Relaxed structures: AlSb/Hg0.5Zn0.5Te on AlSb(110)

Each layer is strained to the substrate's lattice, and an alloy is one quasirandom cell.

Bulk Hg0.5Zn0.5Te, strained in its (110) plane (8 Hg, 16 Te and 8 Zn atoms), relaxed in r2SCAN+rVV10:
32
Lattice="8.7186 0 0 0 12.33 0 0 0 9.0937" pbc="T T T"
Te 6.536 4.461 1.026
Te 2.287 10.764 1.026
Te 2.177 4.597 1.14
Hg 4.404 6.273 1.086
Hg 8.666 6.262 1.086
Te 6.419 10.639 1.139
Zn 4.398 12.291 1.101
Hg 8.67 12.306 1.088
Te 4.361 1.253 3.408
Te 8.611 7.812 3.407
Zn 6.5 9.329 3.446
Te 0.001 1.384 3.523
Hg 2.232 3.055 3.46
Hg 6.491 3.069 3.461
Te 4.48 7.681 3.52
Hg 2.228 9.343 3.459
Te 2.286 4.732 5.688
Zn 4.401 6.248 5.718
Hg 8.667 6.25 5.729
Te 6.537 10.757 5.683
Zn 4.399 12.287 5.715
Zn 8.676 12.288 5.714
Te 6.419 4.595 5.814
Te 2.18 10.885 5.811
Te 8.612 1.511 7.826
Te 4.363 7.809 7.831
Hg 2.232 3.039 7.915
Zn 6.498 3.036 7.925
Zn 2.224 9.332 7.925
Zn 6.5 9.332 7.923
Te 4.479 1.378 7.955
Te 0.001 7.942 7.955

A superlattice of the two layers (32 Al, 16 Hg, 32 Sb, 32 Te and 16 Zn atoms), relaxed in r2SCAN:
128
Lattice="8.7186 0 0 0 12.33 0 0 0 35.6247" pbc="T T T"
Sb 6.537 4.667 1.015
Sb 6.532 10.828 1.046
Al 4.372 0.028 1.074
Al 8.7 0.026 1.06
Al 4.403 6.246 1.089
Al 8.668 6.251 1.12
Sb 2.182 10.863 1.054
Sb 2.175 4.817 1.21
Sb 8.712 1.646 3.194
Sb 4.364 1.653 3.203
Al 6.539 3.201 3.236
Sb 4.368 7.829 3.234
Al 2.177 9.361 3.242
Al 2.177 3.179 3.293
Sb 8.706 7.827 3.264
Al 6.538 9.374 3.265
Al 0.003 0.118 5.389
Al 4.355 0.121 5.399
Sb 6.538 4.728 5.425
Al -0.001 6.267 5.425
Al 4.359 6.269 5.402
Sb 2.18 10.903 5.42
Sb 6.537 10.918 5.435
Sb 2.179 4.727 5.461
Sb 4.359 1.649 7.594
Sb 0.001 1.655 7.574
Al 2.182 3.191 7.634
Al 6.537 3.19 7.605
Sb 0 7.828 7.587
Sb 4.36 7.824 7.572
Al 2.182 9.366 7.598
Al 6.538 9.368 7.607
Al -0.001 0.113 9.749
Al 4.363 6.282 9.745
Al 4.362 0.113 9.78
Sb 2.181 4.746 9.799
Sb 6.539 4.739 9.78
Al 8.717 6.281 9.754
Sb 2.18 10.904 9.78
Sb 6.541 10.9 9.796
Sb 0.001 1.668 11.914
Sb 0.001 7.81 11.932
Sb 4.362 7.825 11.916
Sb 4.362 1.668 11.954
Al 2.182 3.204 11.977
Al 6.54 3.206 11.968
Al 2.178 9.357 11.956
Al 6.544 9.359 11.98
Al 0.002 0.117 14.075
Al 4.361 0.143 14.142
Al 0.003 6.256 14.097
Al 4.36 6.267 14.07
Sb 2.189 10.931 14.116
Sb 6.534 10.932 14.149
Sb 2.192 4.724 14.177
Sb 6.53 4.73 14.169
Sb 0.002 1.701 16.197
Sb 0.005 7.901 16.174
Sb 4.364 7.861 16.184
Al 2.235 3.122 16.327
Al 6.494 3.123 16.314
Al 2.2 9.369 16.271
Al 6.528 9.363 16.308
Sb 4.369 1.542 16.403
Hg 8.69 6.272 18.319
Hg 8.672 0.111 18.379
Hg 4.384 6.299 18.388
Te 2.248 10.713 18.531
Zn 4.381 12.27 18.482
Te 6.539 4.441 18.588
Te 2.18 4.495 18.567
Te 6.459 10.627 18.639
Te 8.612 7.642 20.81
Te 4.363 1.103 20.883
Hg 2.231 2.893 20.889
Hg 2.223 9.161 20.941
Zn 6.513 9.167 20.91
Te 0.008 1.221 21
Hg 6.503 2.892 20.968
Te 4.484 7.531 20.965
Te 2.281 4.603 23.108
Te 6.538 10.613 23.148
Zn 4.391 6.127 23.186
Hg 8.658 6.13 23.161
Zn 4.396 12.141 23.195
Zn 8.675 12.144 23.207
Te 6.412 4.47 23.29
Te 2.177 10.74 23.276
Te 8.62 1.38 25.313
Hg 2.24 2.929 25.349
Te 4.359 7.673 25.317
Te 4.478 1.248 25.423
Zn 6.504 2.901 25.398
Te 0.002 7.791 25.419
Zn 2.216 9.194 25.396
Zn 6.506 9.187 25.389
Te 6.528 4.336 27.594
Te 2.274 10.634 27.588
Te 2.172 4.463 27.692
Hg 8.661 6.137 27.671
Hg 4.391 6.151 27.684
Te 6.423 10.504 27.697
Zn 4.393 12.143 27.653
Hg 8.661 12.194 27.686
Te 4.367 1.107 29.965
Hg 2.246 2.917 30.009
Hg 6.488 2.939 30.022
Te 8.618 7.695 29.992
Hg 2.238 9.232 30.027
Zn 6.507 9.208 30.014
Te 0.002 1.255 30.131
Te 4.484 7.564 30.121
Te 2.292 4.584 32.249
Zn 4.388 6.117 32.32
Hg 8.681 6.1 32.291
Te 6.541 10.621 32.264
Zn 4.391 12.142 32.275
Zn 8.684 12.155 32.33
Te 6.419 4.473 32.371
Te 2.177 10.73 32.409
Te 4.437 1.403 34.426
Te 8.635 1.447 34.438
Te 4.358 7.699 34.474
Zn 6.514 3.043 34.592
Te 0 7.78 34.58
Zn 2.204 9.282 34.62
Zn 6.516 9.286 34.569
Hg 2.199 3.163 34.702
